Relaxed structures: P6/mmm MgB2(10-11) on Pnma Ni2Si(001)

4 cells of MgB2(10-11) on 3 of Ni2Si(001), with [1-210] along [1-10]; the film is strained by +3.7% and −2.3% in the plane and −0.3% along its normal. The learned potential PET-MAD placed the film on the substrate, for up to three pairs of terminations. DFT then relaxed up to 6 Å on each side of the interface, with the rest of the substrate held and the rest of the film rigid, and the same atoms of each slab alone.

The interface (48 B, 24 Mg, 48 Ni and 24 Si atoms), relaxed in r2SCAN+rVV10:
144
Lattice="3.698 4.9128 0 -7.396 4.9128 0 0 0 38.4" pbc="T T F"
Ni 0.925 1.605 6.545
Ni -2.773 6.518 6.545
Ni 0.925 6.518 6.545
Si -2.773 3.96 6.755
Si 0.925 3.96 6.755
Si -2.773 8.873 6.755
Ni -4.624 5.164 7.484
Ni -0.926 5.164 7.484
Ni 2.772 5.164 7.484
Ni -0.925 2.745 7.848
Ni -4.623 7.658 7.848
Ni -0.925 7.658 7.848
Si 0.926 1.534 8.714
Si -2.772 6.447 8.714
Si 0.926 6.447 8.714
Ni -2.774 4.099 9.054
Ni 0.924 4.099 9.054
Ni -2.774 9.011 9.054
Ni -0.923 0.856 9.886
Ni -4.621 5.769 9.886
Ni -0.923 5.769 9.886
Si -4.621 3.45 10.216
Si -0.923 3.449 10.216
Si -4.621 8.362 10.216
Ni -2.773 2.253 10.939
Ni 0.925 2.253 10.939
Ni -2.773 7.166 10.939
Ni -6.471 4.702 11.501
Ni -2.774 4.702 11.501
Ni 0.924 4.702 11.501
Si -0.924 1.026 12.148
Si -4.622 5.939 12.148
Si -0.925 5.939 12.148
Ni -4.623 3.296 12.527
Ni -0.925 3.296 12.527
Ni -4.623 8.209 12.527
Ni 0.924 1.616 13.364
Ni -2.774 6.529 13.364
Ni 0.924 6.529 13.364
Si -2.774 3.886 13.745
Si 0.924 3.886 13.745
Si -2.774 8.799 13.745
Ni 2.786 5.111 14.345
Ni -4.633 5.123 14.384
Ni -0.927 5.123 14.4
Ni -0.985 2.655 15.038
Ni -4.617 7.548 14.975
Ni -0.874 7.603 14.998
Si 0.906 1.395 15.64
Si 0.954 6.183 15.562
Si -2.79 6.424 15.691
Ni 0.966 3.951 15.995
Ni -2.817 4.217 16.046
Ni -2.758 8.899 16.055
Ni -0.882 0.682 16.816
Ni -0.901 5.898 16.847
Ni -4.703 5.701 16.888
Si -0.907 3.658 17.189
Si -4.617 8.27 17.295
Si -4.644 3.345 17.376
Ni -2.601 2.288 17.554
Ni 0.804 2.204 17.929
Ni -2.831 6.963 18.024
Ni 0.882 4.744 18.348
Ni -6.335 4.568 18.545
Ni -3.322 4.488 18.952
Si -0.877 0.929 19.095
Si -1.212 5.659 19.121
Si -4.863 6.138 19.181
Ni -1.083 3.352 19.407
Ni -4.571 8.357 19.563
Ni 0.772 6.749 19.79
B -2.557 3.567 20.833
B -7.148 4.788 20.784
Mg -5.118 3.454 20.908
B -5.232 7.165 21.003
B -0.716 6.043 21.054
Mg 1.19 4.595 21.198
Mg -3.192 5.853 21.267
Mg -0.54 2.108 21.444
B -5.864 5.713 21.538
B -1.2 4.42 21.557
B -3.983 8.196 21.564
B 0.55 6.941 21.738
B -0.335 3.869 23.023
B -4.97 5.096 22.964
B -3.101 7.57 22.965
B 1.503 6.349 23.071
Mg 1.715 2.481 23.404
Mg -2.928 3.733 23.375
Mg 3.56 4.927 23.402
Mg -1.079 6.182 23.403
B 0.991 4.776 23.736
B -3.608 6.022 23.689
B -1.761 8.495 23.697
B -0.839 2.314 23.758
B 0.055 1.728 25.145
B 1.894 4.185 25.131
B -2.746 5.409 25.106
B -0.902 7.873 25.105
Mg -0.668 4.019 25.492
Mg -5.281 5.251 25.483
Mg 1.184 6.477 25.497
Mg -3.435 7.703 25.485
B 1.398 2.626 25.846
B -3.225 3.854 25.846
B 3.247 5.083 25.846
B -1.376 6.311 25.846
B -2.314 3.252 27.251
B -0.465 5.708 27.251
B -5.088 6.936 27.251
B -3.239 9.393 27.251
Mg -0.257 1.864 27.578
Mg 1.592 4.321 27.578
Mg -3.03 5.549 27.578
Mg -1.181 8.005 27.578
B -0.954 4.164 27.942
B -5.577 5.392 27.942
B 0.895 6.62 27.942
B -3.728 7.849 27.942
B -0.073 3.544 29.372
B -4.696 4.773 29.372
B 1.776 6.001 29.372
B -2.846 7.229 29.372
Mg -2.622 3.414 29.612
Mg -0.772 5.87 29.612
Mg -5.395 7.098 29.612
Mg -3.546 9.555 29.612
B -0.618 2.043 30.052
B 1.231 4.499 30.052
B -3.392 5.728 30.052
B -1.542 8.184 30.052
B 0.293 1.432 31.621
B 2.142 3.889 31.621
B -2.481 5.117 31.621
B -0.632 7.573 31.621
Mg -0.431 3.756 31.828
Mg -5.053 4.984 31.828
Mg 1.419 6.213 31.828
Mg -3.204 7.441 31.828
B 1.57 2.401 31.957
B -3.052 3.629 31.957
B 3.419 4.857 31.957
B -1.203 6.086 31.957

The strained slab of P6/mmm MgB2(10-11) alone (48 B and 24 Mg atoms), relaxed in r2SCAN+rVV10:
72
Lattice="3.698 4.9128 0 -7.396 4.9128 0 0 0 24" pbc="T T F"
B -2.441 3.451 6.518
B -0.592 5.907 6.518
B -5.215 7.136 6.518
B -3.366 9.592 6.518
Mg -0.459 2.092 6.697
Mg 1.39 4.548 6.696
Mg -3.233 5.776 6.697
Mg -1.384 8.233 6.697
B -1.183 4.432 6.854
B -5.805 5.66 6.854
B 0.666 6.889 6.853
B -3.956 8.117 6.854
B -0.293 3.811 8.487
B -4.916 5.039 8.487
B 1.556 6.267 8.487
B -3.067 7.495 8.487
Mg 1.702 2.437 8.905
Mg -2.92 3.665 8.905
Mg 3.551 4.894 8.905
Mg -1.071 6.122 8.905
B -0.846 2.313 9.134
B 1.003 4.769 9.134
B -3.619 5.997 9.134
B -1.77 8.454 9.134
B 0.045 1.681 10.598
B 1.894 4.138 10.598
B -2.728 5.366 10.598
B -0.879 7.822 10.598
Mg -0.665 3.983 10.96
Mg -5.287 5.212 10.96
Mg 1.184 6.44 10.96
Mg -3.438 7.668 10.96
B 1.399 2.599 11.301
B -3.224 3.828 11.301
B 3.248 5.056 11.301
B -1.375 6.284 11.301
B -2.313 3.225 12.706
B -0.464 5.681 12.706
B -5.087 6.909 12.706
B -3.238 9.366 12.706
Mg -0.256 1.837 13.034
Mg 1.593 4.294 13.034
Mg -3.029 5.522 13.034
Mg -1.18 7.978 13.034
B -0.953 4.137 13.398
B -5.576 5.365 13.398
B 0.896 6.593 13.398
B -3.727 7.822 13.398
B -0.072 3.518 14.828
B -4.694 4.746 14.828
B 1.777 5.974 14.828
B -2.845 7.202 14.828
Mg -2.62 3.387 15.068
Mg -0.772 5.843 15.068
Mg -5.394 7.072 15.068
Mg -3.545 9.528 15.068
B -0.617 2.016 15.507
B 1.232 4.472 15.507
B -3.39 5.701 15.507
B -1.542 8.157 15.507
B 0.294 1.405 17.076
B 2.143 3.862 17.076
B -2.48 5.09 17.076
B -0.631 7.546 17.076
Mg -0.43 3.729 17.283
Mg -5.052 4.957 17.283
Mg 1.42 6.186 17.283
Mg -3.203 7.414 17.283
B 1.571 2.374 17.413
B -3.051 3.602 17.413
B 3.42 4.831 17.413
B -1.202 6.059 17.413

The interface (48 B, 24 Mg, 48 Ni and 24 Si atoms), relaxed in r2SCAN+rVV10:
144
Lattice="3.698 4.9128 0 -7.396 4.9128 0 0 0 38.4" pbc="T T F"
Ni -6.473 4.707 6.513
Ni -2.775 4.707 6.513
Ni 0.923 4.707 6.513
Si -0.926 0.964 6.996
Si -4.623 5.877 6.996
Si -0.926 5.877 6.996
Ni -4.625 3.278 7.375
Ni -0.927 3.278 7.375
Ni -4.625 8.191 7.375
Ni 0.923 1.688 8.17
Ni -2.775 6.601 8.17
Ni 0.923 6.601 8.17
Si -2.774 3.917 8.595
Si 0.924 3.917 8.595
Si -2.774 8.83 8.595
Ni -4.625 5.171 9.284
Ni -0.927 5.171 9.284
Ni 2.771 5.171 9.284
Ni -0.926 2.707 9.837
Ni -4.624 7.62 9.837
Ni -0.926 7.62 9.837
Si 0.924 1.476 10.475
Si -2.774 6.389 10.475
Si 0.924 6.389 10.475
Ni -2.775 4.104 10.868
Ni 0.923 4.104 10.868
Ni -2.775 9.017 10.868
Ni -0.924 0.84 11.702
Ni -4.622 5.753 11.702
Ni -0.925 5.753 11.702
Si -4.623 3.483 12.082
Si -0.925 3.483 12.082
Si -4.623 8.396 12.082
Ni -2.773 2.246 12.728
Ni 0.924 2.246 12.728
Ni -2.774 7.159 12.728
Ni -6.471 4.702 13.336
Ni -2.774 4.702 13.336
Ni 0.924 4.702 13.336
Si -0.924 1.026 13.983
Si -4.622 5.939 13.983
Si -0.925 5.939 13.983
Ni -0.908 3.311 14.331
Ni -4.644 3.292 14.385
Ni -4.62 8.24 14.357
Ni 0.937 1.618 15.17
Ni -2.769 6.547 15.17
Ni 0.913 6.515 15.217
Si -2.787 3.878 15.536
Si 0.951 3.863 15.653
Si -2.77 8.798 15.654
Ni -4.623 5.131 16.208
Ni -0.913 5.103 16.217
Ni 2.765 5.147 16.268
Ni -0.95 2.636 16.692
Ni -4.54 7.638 16.775
Ni -0.918 7.568 16.978
Si 0.888 1.49 17.425
Si -2.687 6.219 17.378
Si 0.89 6.128 17.486
Ni -2.755 4.038 17.793
Ni 0.996 3.824 18.044
Ni -2.811 9.17 17.951
Ni -4.545 6.01 18.587
Ni -0.887 5.371 18.816
Si -1.027 3.104 18.891
Ni 2.6 5.549 18.933
Si -4.524 3.902 19.185
Ni -2.389 7.194 19.341
Si -4.485 8.229 19.47
Ni -3.074 2.22 19.562
Ni 0.756 1.905 19.674
B 3.377 5.092 20.9
B -1.301 6.258 20.872
B -3.198 3.735 21.007
Mg 0.685 4.864 21.098
B 1.641 2.611 21.173
Mg -3.84 6.045 21.196
Mg -1.222 2.367 21.428
Mg -2.094 8.567 21.443
B -1.841 4.707 21.546
B -6.417 6.009 21.645
B 0.002 7.148 21.66
B -4.554 8.523 21.672
B -0.944 4.13 23.01
B -5.535 5.383 23.07
B 0.906 6.547 23.072
B -3.686 7.834 23.102
Mg -3.502 3.957 23.435
Mg -1.653 6.409 23.403
Mg 1.102 2.764 23.483
Mg 2.954 5.208 23.456
B -1.451 2.575 23.784
B 0.401 5.03 23.761
B -4.19 6.286 23.759
B -2.356 8.742 23.791
B -0.559 1.99 25.177
B 1.286 4.442 25.174
B -3.317 5.671 25.172
B -1.467 8.127 25.176
Mg -1.257 4.28 25.533
Mg -5.871 5.509 25.549
Mg 0.586 6.73 25.537
Mg -4.023 7.966 25.54
B 0.806 2.884 25.898
B -3.817 4.112 25.898
B 2.655 5.34 25.898
B -1.968 6.569 25.898
B 1.717 2.281 27.303
B -2.906 3.509 27.303
B 3.566 4.737 27.303
B -1.057 5.966 27.303
Mg -0.848 2.122 27.63
Mg 1.001 4.578 27.63
Mg -3.622 5.807 27.63
Mg -1.773 8.263 27.63
B -1.546 4.422 27.994
B -6.169 5.65 27.994
B 0.303 6.878 27.994
B -4.32 8.106 27.994
B -0.665 3.802 29.424
B -5.287 5.03 29.424
B 1.184 6.259 29.424
B -3.438 7.487 29.424
Mg 1.409 2.443 29.664
Mg -3.213 3.672 29.664
Mg 3.258 4.9 29.664
Mg -1.364 6.128 29.664
B -1.21 2.301 30.104
B 0.639 4.757 30.104
B -3.983 5.985 30.104
B -2.134 8.442 30.104
B -0.299 1.69 31.673
B 1.55 4.146 31.673
B -3.073 5.375 31.673
B -1.224 7.831 31.673
Mg -1.022 4.014 31.88
Mg -5.645 5.242 31.88
Mg 0.827 6.47 31.88
Mg -3.796 7.699 31.88
B 0.979 2.659 32.009
B -3.644 3.887 32.009
B 2.828 5.115 32.009
B -1.795 6.343 32.009

The interface (48 B, 24 Mg, 48 Ni and 24 Si atoms), relaxed in r2SCAN+rVV10:
144
Lattice="3.698 4.9128 0 -7.396 4.9128 0 0 0 38.4" pbc="T T F"
Ni -4.622 5.027 6.507
Ni -0.924 5.027 6.507
Ni 2.774 5.027 6.507
Ni -0.925 2.608 6.965
Ni -4.623 7.521 6.965
Ni -0.926 7.521 6.965
Si 0.924 1.34 7.281
Si -2.774 6.252 7.281
Si 0.924 6.253 7.281
Ni -2.774 4.005 7.825
Ni 0.924 4.005 7.825
Ni -2.774 8.918 7.825
Ni -0.925 0.775 8.759
Ni -4.623 5.688 8.759
Ni -0.925 5.688 8.759
Si -4.622 3.423 9.072
Si -0.923 3.423 9.072
Si -4.622 8.336 9.072
Ni -2.773 2.183 9.723
Ni 0.925 2.183 9.723
Ni -2.773 7.096 9.723
Ni -6.473 4.636 10.311
Ni -2.775 4.636 10.311
Ni 0.923 4.636 10.311
Si -0.924 0.967 10.989
Si -4.622 5.88 10.989
Si -0.924 5.88 10.989
Ni -4.623 3.257 11.352
Ni -0.925 3.257 11.352
Ni -4.623 8.17 11.352
Ni 0.924 1.616 12.183
Ni -2.774 6.529 12.183
Ni 0.924 6.529 12.183
Si -2.774 3.886 12.563
Si 0.924 3.886 12.563
Si -2.774 8.799 12.563
Ni -4.622 5.123 13.209
Ni -0.925 5.123 13.209
Ni 2.773 5.123 13.209
Ni -0.925 2.667 13.817
Ni -4.622 7.58 13.817
Ni -0.924 7.58 13.817
Si 0.941 1.385 14.427
Si -2.767 6.311 14.453
Si 0.9 6.37 14.475
Ni 0.895 4.099 14.816
Ni -2.761 8.956 14.82
Ni -2.752 4.022 14.873
Ni -0.951 0.891 15.639
Ni -4.588 5.709 15.671
Ni -0.939 5.731 15.7
Si -4.606 3.472 16.126
Si -4.628 8.459 16.057
Si -0.946 3.457 16.209
Ni 0.968 2.257 16.54
Ni -2.769 7.192 16.674
Ni -2.787 2.205 16.815
Ni -6.483 4.789 17.169
Ni 0.861 4.595 17.275
Ni -2.803 4.716 17.32
Si -1.013 1.087 17.881
Si -4.633 6.104 17.919
Si -0.98 5.908 17.975
Ni -4.548 8.364 18.409
Ni -4.469 3.228 18.518
Ni 0.806 1.726 18.98
Ni -1.263 3.278 18.986
Ni 0.844 6.102 19.231
Ni -2.804 6.792 19.164
Si -6.248 4.345 19.311
Si 0.921 3.898 19.535
Si -3.069 4.577 19.617
B -0.248 2.583 20.808
B -4.961 3.779 20.861
B 1.491 5.152 21.041
B -3.075 6.205 21.044
Mg -1.002 4.951 21.294
Mg -3.982 8.557 21.335
Mg -2.92 2.478 21.356
Mg -5.731 6.109 21.357
B -0.827 1.104 21.61
B -3.685 4.76 21.65
B -1.801 7.204 21.602
B 0.992 3.596 21.667
B 0.025 0.48 23.038
B 1.876 2.915 23.047
B -2.752 4.132 23.08
B -0.919 6.596 23.054
Mg -0.694 2.764 23.423
Mg -5.346 3.973 23.438
Mg -3.48 6.441 23.441
Mg 1.145 5.226 23.463
B -3.263 2.606 23.756
B -1.416 5.055 23.751
B -6.012 6.28 23.758
B -4.181 8.755 23.764
B -2.375 1.994 25.175
B -0.527 4.447 25.169
B -5.145 5.682 25.163
B -3.307 8.143 25.166
Mg -0.298 0.611 25.528
Mg 1.545 3.062 25.529
Mg -3.079 4.29 25.53
Mg -1.23 6.742 25.533
B -1.02 2.897 25.887
B -5.642 4.126 25.887
B 0.829 5.354 25.887
B -3.793 6.582 25.887
B -0.109 2.294 27.292
B -4.731 3.523 27.292
B 1.74 4.751 27.292
B -2.882 5.979 27.292
Mg -2.674 2.135 27.62
Mg -0.825 4.592 27.62
Mg -5.447 5.82 27.62
Mg -3.598 8.276 27.62
B -0.598 0.75 27.984
B 1.251 3.207 27.984
B -3.372 4.435 27.984
B -1.523 6.891 27.984
B -2.49 3.816 29.414
B -7.113 5.044 29.414
B -0.641 6.272 29.414
B -5.264 7.5 29.414
Mg -0.416 2.457 29.654
Mg -5.039 3.685 29.654
Mg 1.433 4.913 29.654
Mg -3.19 6.141 29.654
B -3.035 2.314 30.093
B -1.186 4.77 30.093
B -5.809 5.999 30.093
B -3.96 8.455 30.093
B -2.125 1.703 31.662
B -0.276 4.16 31.662
B -4.898 5.388 31.662
B -3.049 7.844 31.662
Mg -0.074 0.343 31.869
Mg 1.775 2.799 31.869
Mg -2.848 4.027 31.869
Mg -0.999 6.484 31.869
B -0.847 2.672 31.999
B -5.47 3.9 31.999
B 1.002 5.129 31.999
B -3.621 6.357 31.999
